Relaxed point defects in Sr2TiO4 (I4/mmm)

Each is one defect in a periodic cell, named by the atoms that it adds and removes. Nearby atoms may have rearranged, and its site needn't be the most stable one. Unless it was free, the lattice is the bulk crystal's, which may come from another functional.

Na in place of one Sr atom (NaO36Sr17Ti9, charge +1), loosely relaxed in r2SCAN:
63
Lattice="-5.8329 -5.8329 -6.2925 -5.8329 5.8329 -6.2925 5.8329 -5.8329 -6.2925" pbc="T T T"
O -3.74 -7.834 -14.583
O -7.834 -3.753 -14.587
O -3.852 -3.849 -14.63
Sr -1.932 -5.842 -14.451
Sr -9.683 -1.969 -14.453
Sr -1.955 -9.669 -14.449
Sr -1.965 -1.969 -14.442
Sr -5.832 -1.939 -14.449
Na -5.68 -5.671 -14.111
Ti -7.747 -3.872 -12.654
Ti -3.892 -3.891 -12.684
O -1.934 -3.896 -12.654
O -3.896 -1.929 -12.663
O -1.907 -7.767 -12.559
Ti -3.874 -7.741 -12.644
O -3.863 -5.819 -12.629
O -5.823 -3.846 -12.621
O -7.772 -1.902 -12.576
O 0.001 -1.884 -12.527
O -1.872 0.01 -12.468
O 0.012 -9.775 -12.439
O -9.797 0.011 -12.377
Sr -2.068 -2.063 -10.913
Sr -5.773 -5.762 -10.833
Sr -1.949 -5.809 -10.782
Sr -5.821 -1.936 -10.786
O -3.962 0.008 -10.65
O -3.871 -7.765 -10.629
O 0.075 -7.709 -10.622
O 0.008 -3.957 -10.649
O -7.772 -3.864 -10.626
O -3.893 -3.894 -10.644
O -7.695 0.065 -10.619
O -1.036 -1.098 -9.058
O -5.782 -5.786 -8.358
O -2.023 -2.017 -8.395
O -2.107 -5.81 -8.268
O 2.078 -5.814 -8.296
O -5.819 -2.065 -8.277
O -5.815 2.044 -8.302
Sr -3.862 -3.842 -8.161
Sr -0.008 -3.72 -8.185
Sr -3.755 -0.007 -8.184
Ti -5.827 -5.825 -6.556
O -0.001 -5.794 -6.42
Ti 1.934 -5.803 -6.35
O -5.794 0.003 -6.403
Ti -1.932 -5.807 -6.313
O 1.964 -3.875 -6.32
O -1.942 -3.841 -6.327
Ti -5.81 -1.924 -6.302
O -3.839 -1.94 -6.347
O 0.007 -1.933 -6.335
O -1.927 0.014 -6.326
Ti -5.807 1.931 -6.345
O -3.877 1.969 -6.31
Ti -1.898 -1.893 -6.18
Sr 0.056 -3.901 -4.49
Sr -3.804 -3.803 -4.497
Sr 3.807 -3.831 -4.478
Sr -3.887 0.062 -4.482
Sr -3.831 3.813 -4.476
O -1.928 -1.92 -4.313

Na in place of one Sr atom (NaO36Sr17Ti9, charge +3), loosely relaxed in r2SCAN:
63
Lattice="-5.8329 -5.8329 -6.2925 -5.8329 5.8329 -6.2925 5.8329 -5.8329 -6.2925" pbc="T T T"
O -3.786 -7.839 -14.586
O -3.858 -3.861 -14.624
O -7.83 -3.772 -14.575
Sr -1.929 -5.843 -14.456
Sr -5.827 -1.944 -14.454
Sr -1.952 -9.667 -14.448
Sr -9.687 -1.966 -14.449
Sr -1.96 -1.98 -14.445
Na -5.636 -5.659 -14.101
Ti -3.89 -3.898 -12.693
O -1.926 -3.899 -12.664
O -3.884 -1.931 -12.665
O -1.913 -7.775 -12.589
Ti -3.887 -7.743 -12.634
O -3.853 -5.826 -12.614
Ti -7.737 -3.892 -12.631
O -5.818 -3.848 -12.607
O -7.774 -1.914 -12.597
O 0.014 -9.776 -12.464
O 0.003 -1.886 -12.529
O -1.877 0.002 -12.479
O -9.787 0.014 -12.416
Sr -2.057 -2.075 -10.926
Sr -5.765 -5.764 -10.83
Sr -1.931 -5.822 -10.778
Sr -9.658 -2.005 -10.776
Sr -5.815 -1.93 -10.783
O -3.848 -7.784 -10.639
O 0.074 -7.733 -10.633
O -3.872 -3.889 -10.649
O -0.002 -3.927 -10.642
O -7.775 -3.838 -10.626
O -3.955 0.01 -10.644
O -7.714 0.053 -10.643
O -1.195 -0.904 -9.04
O -5.793 -5.797 -8.364
O -1.967 -1.919 -8.397
O -2.063 -5.834 -8.273
O 2.036 -5.783 -8.291
O -5.83 -2.037 -8.28
O -5.777 2.016 -8.295
Sr -3.884 -3.854 -8.165
Sr 0.057 -3.833 -8.159
Sr -3.829 0.044 -8.158
Ti -5.824 -5.827 -6.562
O 0.002 -5.806 -6.385
O -1.94 -3.835 -6.386
O -3.833 -1.941 -6.385
O -5.8 0 -6.374
Ti -1.938 -5.801 -6.33
Ti 1.954 -5.823 -6.339
O 1.972 -3.88 -6.314
Ti -5.802 -1.93 -6.302
O 0.007 -1.939 -6.337
O -1.933 0.014 -6.291
Ti -5.817 1.937 -6.324
O -3.875 1.971 -6.298
Ti -1.891 -1.888 -6.152
Sr 0.055 -3.906 -4.49
Sr -3.824 -3.821 -4.497
Sr 3.828 -3.847 -4.481
Sr -3.898 0.059 -4.482
O -1.944 -1.953 -4.309

Na in place of one Sr atom (NaO36Sr17Ti9, atomic moments summing to 0.9 μB), loosely relaxed in r2SCAN:
63
Lattice="-5.8329 -5.8329 -6.2925 -5.8329 5.8329 -6.2925 5.8329 -5.8329 -6.2925" pbc="T T T"
O -3.744 -7.826 -14.598
O -7.83 -3.756 -14.603
O -3.856 -3.85 -14.642
Sr -1.928 -5.842 -14.453
Sr -9.668 -1.98 -14.45
Sr -5.839 -1.946 -14.453
Sr -1.968 -9.644 -14.45
Sr -1.971 -1.987 -14.43
Na -5.686 -5.675 -14.096
Ti -7.749 -3.878 -12.657
Ti -3.893 -3.898 -12.684
O -1.936 -3.897 -12.651
O -3.902 -1.915 -12.662
O -1.909 -7.771 -12.56
Ti -3.873 -7.732 -12.646
O -3.859 -5.822 -12.628
O -5.823 -3.838 -12.619
O -7.77 -1.891 -12.576
O 0.005 -1.869 -12.517
O -1.874 0.015 -12.472
O 0.011 -9.787 -12.429
O -9.794 0.012 -12.38
Sr -5.772 -5.761 -10.856
Sr -2.072 -2.068 -10.919
Sr -1.941 -5.811 -10.781
Sr -5.825 -1.935 -10.78
O -3.875 -7.767 -10.622
O 0.08 -7.703 -10.613
O 0.006 -3.958 -10.638
O -7.768 -3.871 -10.618
O -3.894 -3.893 -10.631
O -3.96 0.01 -10.643
O -7.694 0.067 -10.616
O -1.023 -1.11 -9.063
O -5.788 -5.786 -8.358
O -2.023 -2.014 -8.397
O -2.113 -5.807 -8.274
O 2.09 -5.816 -8.303
O -5.815 -2.074 -8.283
O -5.813 2.055 -8.313
Sr -3.859 -3.836 -8.158
Sr 0.002 -3.721 -8.184
Sr -3.769 0.001 -8.173
Ti -5.826 -5.826 -6.548
O -0.001 -5.795 -6.424
Ti 1.934 -5.805 -6.353
O -5.797 -0.001 -6.407
Ti -1.93 -5.809 -6.315
O -1.942 -3.852 -6.329
O 1.963 -3.886 -6.318
Ti -5.81 -1.913 -6.3
O -3.836 -1.944 -6.346
O 0.009 -1.943 -6.332
O -1.927 0.012 -6.327
Ti -5.809 1.927 -6.345
O -3.875 1.97 -6.314
Ti -1.898 -1.883 -6.175
Sr 0.053 -3.903 -4.492
Sr -3.806 -3.8 -4.5
Sr 3.807 -3.816 -4.485
Sr -3.9 0.071 -4.488
Sr -3.819 3.799 -4.481
O -1.932 -1.919 -4.298

Na in place of one Sr atom (NaO36Sr17Ti9, charge +2, atomic moments summing to 0.9 μB), loosely relaxed in r2SCAN:
63
Lattice="-5.8329 -5.8329 -6.2925 -5.8329 5.8329 -6.2925 5.8329 -5.8329 -6.2925" pbc="T T T"
O -3.812 -7.805 -14.605
O -3.872 -3.873 -14.63
O -7.817 -3.813 -14.603
Sr -1.963 -9.658 -14.452
Sr -1.941 -5.831 -14.454
Sr -9.668 -1.975 -14.45
Sr -5.825 -1.957 -14.448
Sr -1.966 -1.98 -14.441
Na -5.61 -5.659 -14.087
Ti -3.893 -3.9 -12.686
O -1.933 -3.893 -12.661
O -3.881 -1.936 -12.663
O -1.911 -7.772 -12.585
Ti -3.884 -7.746 -12.636
O -3.85 -5.823 -12.608
Ti -7.742 -3.89 -12.64
O -5.819 -3.854 -12.611
O -7.767 -1.915 -12.597
O 0.017 -9.778 -12.465
O 0.001 -1.883 -12.517
O -1.868 0.002 -12.459
O -9.792 0.012 -12.416
Sr -2.071 -2.087 -10.957
Sr -5.761 -5.759 -10.831
Sr -1.949 -5.814 -10.78
Sr -9.638 -2.024 -10.787
Sr -5.813 -1.94 -10.784
O -3.891 -7.768 -10.638
O 0.098 -7.735 -10.636
O -7.763 -3.878 -10.635
O -3.87 -3.876 -10.634
O -0.022 -3.904 -10.619
O -3.934 -0.014 -10.624
O -7.72 0.086 -10.639
O -1.187 -0.91 -9.033
O -5.802 -5.802 -8.36
O -1.923 -1.896 -8.432
O -2.067 -5.813 -8.278
O 2.058 -5.801 -8.283
O -5.821 -2.034 -8.28
O -5.795 2.029 -8.289
Sr -3.892 -3.871 -8.159
Sr 0.083 -3.877 -8.142
Sr -3.89 0.076 -8.149
Ti -5.826 -5.828 -6.558
O 0.009 -5.812 -6.386
O -1.93 -3.823 -6.404
O -3.819 -1.931 -6.415
O -0.002 -1.934 -6.36
O -5.808 0.007 -6.363
Ti -1.926 -5.818 -6.326
Ti 1.952 -5.817 -6.321
O 1.964 -3.883 -6.312
Ti -5.817 -1.925 -6.307
O -1.931 0.001 -6.316
Ti -5.812 1.941 -6.319
O -3.881 1.96 -6.301
Ti -1.895 -1.895 -6.13
Sr 0.053 -3.912 -4.486
Sr -3.804 -3.814 -4.504
Sr 3.807 -3.826 -4.487
Sr -3.897 0.058 -4.479
O -1.927 -1.936 -4.294

Na in place of one Sr atom (NaO96Sr47Ti24, charge -1), relaxed in r2SCAN:
168
Lattice="-11.6657 7.7772 0 -11.6657 -7.7772 0 0 7.7772 12.585" pbc="T T T"
Ti -11.667 7.776 0.02
Sr -17.499 -1.947 1.821
Sr -13.611 -1.945 1.819
Sr -9.722 -1.945 1.819
Sr -5.833 -1.947 1.821
Sr -21.404 1.928 1.843
Sr -17.499 1.945 1.821
Sr -13.611 1.943 1.819
Sr -9.722 1.943 1.819
Sr -5.833 1.945 1.821
Sr -1.929 1.928 1.843
Sr -13.594 5.848 1.843
Sr -9.738 5.848 1.843
O -15.564 -3.88 1.976
O -11.667 -3.889 1.981
O -7.769 -3.879 1.976
O -19.443 -0.001 1.981
O -15.554 -0.001 1.978
O -11.666 -0.001 1.976
O -7.779 -0.001 1.978
O -3.89 -0.001 1.981
O -15.564 3.878 1.976
O -11.666 3.887 1.981
O -7.769 3.878 1.976
O -11.667 7.777 1.968
O -13.61 -1.942 4.289
O -9.723 -1.942 4.289
O -17.498 1.939 4.292
O -13.61 1.94 4.289
O -9.723 1.94 4.289
O -5.835 1.939 4.292
O -21.306 2.027 4.293
O -2.026 2.026 4.293
O -9.638 5.748 4.293
O -17.5 5.836 4.292
O -13.693 5.751 4.293
O -5.831 5.836 4.292
Na -11.677 7.782 4.445
Sr -11.667 -3.892 4.452
Sr -15.552 -0.001 4.461
Sr -11.666 -0.001 4.459
Sr -7.78 -0.001 4.461
Sr -19.441 3.891 4.458
Sr -15.557 3.885 4.458
Sr -11.666 3.889 4.452
Sr -7.775 3.884 4.458
Sr -3.891 3.891 4.458
Sr -15.553 7.775 4.452
Sr -7.78 7.776 4.452
Ti -13.593 5.848 6.229
O -11.666 5.813 6.25
Ti -9.74 5.849 6.228
O -13.623 7.777 6.246
O -9.709 7.776 6.245
Ti -13.593 9.703 6.23
O -11.666 9.739 6.25
Ti -9.741 9.703 6.228
Ti -13.611 -1.951 6.287
Ti -9.722 -1.951 6.287
O -11.666 -1.944 6.282
O -17.498 -0.001 6.286
O -13.61 -0.001 6.283
O -9.723 -0.001 6.284
O -5.835 -0.001 6.286
O -19.438 1.941 6.297
Ti -17.508 1.942 6.288
O -15.555 1.941 6.283
Ti -13.611 1.948 6.286
O -11.666 1.942 6.282
Ti -9.722 1.949 6.287
O -7.777 1.941 6.284
Ti -5.825 1.943 6.289
O -3.894 1.941 6.297
O -21.388 3.894 6.296
O -17.499 3.888 6.283
O -13.611 3.882 6.295
O -9.722 3.881 6.296
O -5.833 3.888 6.283
O -1.945 3.894 6.296
O -19.443 5.834 6.283
Ti -17.491 5.833 6.289
O -15.56 5.834 6.297
O -7.772 5.834 6.297
Ti -5.842 5.832 6.289
O -3.889 5.834 6.284
Sr -15.553 -0.001 8.109
Sr -11.666 -0.001 8.112
Sr -7.78 -0.001 8.109
Sr -19.456 3.875 8.103
Sr -15.543 3.899 8.103
Sr -11.666 3.909 8.099
Sr -7.79 3.9 8.103
Sr -3.877 3.876 8.103
Sr -15.531 7.776 8.101
Sr -11.666 7.776 8.066
Sr -7.803 7.776 8.101
Sr -11.666 11.644 8.1
O -17.49 1.944 8.279
O -13.611 1.936 8.279
O -9.722 1.936 8.279
O -5.843 1.944 8.279
O -21.388 5.84 8.279
O -17.509 5.831 8.279
O -13.599 5.845 8.262
O -9.733 5.844 8.262
O -5.824 5.831 8.279
O -1.945 5.84 8.279
O -13.599 9.709 8.262
O -9.733 9.708 8.262
O -11.667 -0.001 10.589
O -15.549 3.889 10.584
O -11.666 3.891 10.585
O -7.783 3.889 10.584
O -19.44 7.776 10.588
O -15.557 7.777 10.583
O -11.667 7.777 10.579
O -7.775 7.776 10.583
O -3.893 7.776 10.588
O -15.549 11.664 10.585
O -11.666 11.662 10.585
O -7.783 11.664 10.584
Sr -13.605 1.939 10.748
Sr -9.728 1.938 10.748
Sr -21.394 5.838 10.748
Sr -17.501 5.829 10.743
Sr -13.607 5.835 10.732
Sr -9.726 5.835 10.731
Sr -5.831 5.829 10.742
Sr -1.939 5.837 10.748
Sr -17.502 9.723 10.743
Sr -13.608 9.718 10.732
Sr -9.725 9.718 10.731
Sr -5.831 9.723 10.743
O -11.666 1.947 12.576
O -17.499 3.888 12.568
Ti -15.553 3.887 12.576
O -13.61 3.887 12.579
Ti -11.666 3.887 12.574
O -9.723 3.887 12.579
Ti -7.78 3.887 12.576
O -5.833 3.888 12.568
O -19.445 5.832 12.579
O -15.554 5.833 12.572
O -11.666 5.833 12.573
O -7.779 5.833 12.572
O -3.888 5.832 12.579
O -21.385 7.776 12.576
Ti -19.447 7.776 12.577
O -17.499 7.776 12.577
Ti -15.555 7.776 12.571
O -13.611 7.777 12.572
Ti -11.666 7.776 12.567
O -9.722 7.776 12.572
Ti -7.778 7.776 12.571
O -5.833 7.776 12.576
Ti -3.886 7.776 12.576
O -1.948 7.776 12.575
O -19.444 9.721 12.579
O -15.555 9.719 12.572
O -11.666 9.72 12.573
O -7.778 9.719 12.572
O -3.888 9.721 12.579
Ti -15.553 11.666 12.576
O -13.61 11.665 12.579
Ti -11.666 11.666 12.574
O -9.723 11.665 12.579
Ti -7.78 11.666 12.576
O -11.666 13.606 12.576
